Relaxed crystal structures

Sc4Bi2O (I4/mmm), relaxed in r2SCAN+rVV10:
{"group": "I4/mmm", "cell": {"a": 4.212, "c": 16.436}, "sites": [["Sc", "4c", 0, 0.5, 0], ["Sc", "4e", 0, 0, 0.1802], ["Bi", "4e", 0, 0, 0.3615], ["O", "2a", 0, 0, 0]]}

La4As2O (I4/mmm), relaxed in r2SCAN+rVV10:
{"group": "I4/mmm", "cell": {"a": 4.711, "c": 16.394}, "sites": [["La", "4c", 0, 0.5, 0], ["La", "4e", 0, 0, 0.1752], ["As", "4e", 0, 0, 0.3623], ["O", "2a", 0, 0, 0]]}

La4Sb2O (I4/mmm), relaxed in r2SCAN+rVV10:
{"group": "I4/mmm", "cell": {"a": 4.773, "c": 17.681}, "sites": [["La", "4c", 0, 0.5, 0], ["La", "4e", 0, 0, 0.1757], ["Sb", "4e", 0, 0, 0.3612], ["O", "2a", 0, 0, 0]]}

Sc4Sb2O (I4/mmm), relaxed in r2SCAN+rVV10:
{"group": "I4/mmm", "cell": {"a": 4.199, "c": 15.717}, "sites": [["Sc", "4c", 0, 0.5, 0], ["Sc", "4e", 0, 0, 0.1749], ["Sb", "4e", 0, 0, 0.3603], ["O", "2a", 0, 0, 0]]}

Sc4As2O (I4/mmm), relaxed in r2SCAN+rVV10:
{"group": "I4/mmm", "cell": {"a": 4.074, "c": 14.781}, "sites": [["Sc", "4c", 0, 0.5, 0], ["Sc", "4e", 0, 0, 0.1771], ["As", "4e", 0, 0, 0.3625], ["O", "2a", 0, 0, 0]]}

La4Bi2O (P4/nmm), relaxed in r2SCAN+rVV10:
{"group": "P4/nmm", "origin": 2, "cell": {"a": 4.707, "c": 18.79}, "sites": [["La", "2c", 0.25, 0.25, 0.065], ["La", "2c", 0.25, 0.25, 0.4222], ["La", "4f", 0.75, 0.25, 0.2536], ["Bi", "2c", 0.25, 0.25, 0.6058], ["Bi", "2c", 0.25, 0.25, 0.8829], ["O", "2c", 0.25, 0.25, 0.2947]]}
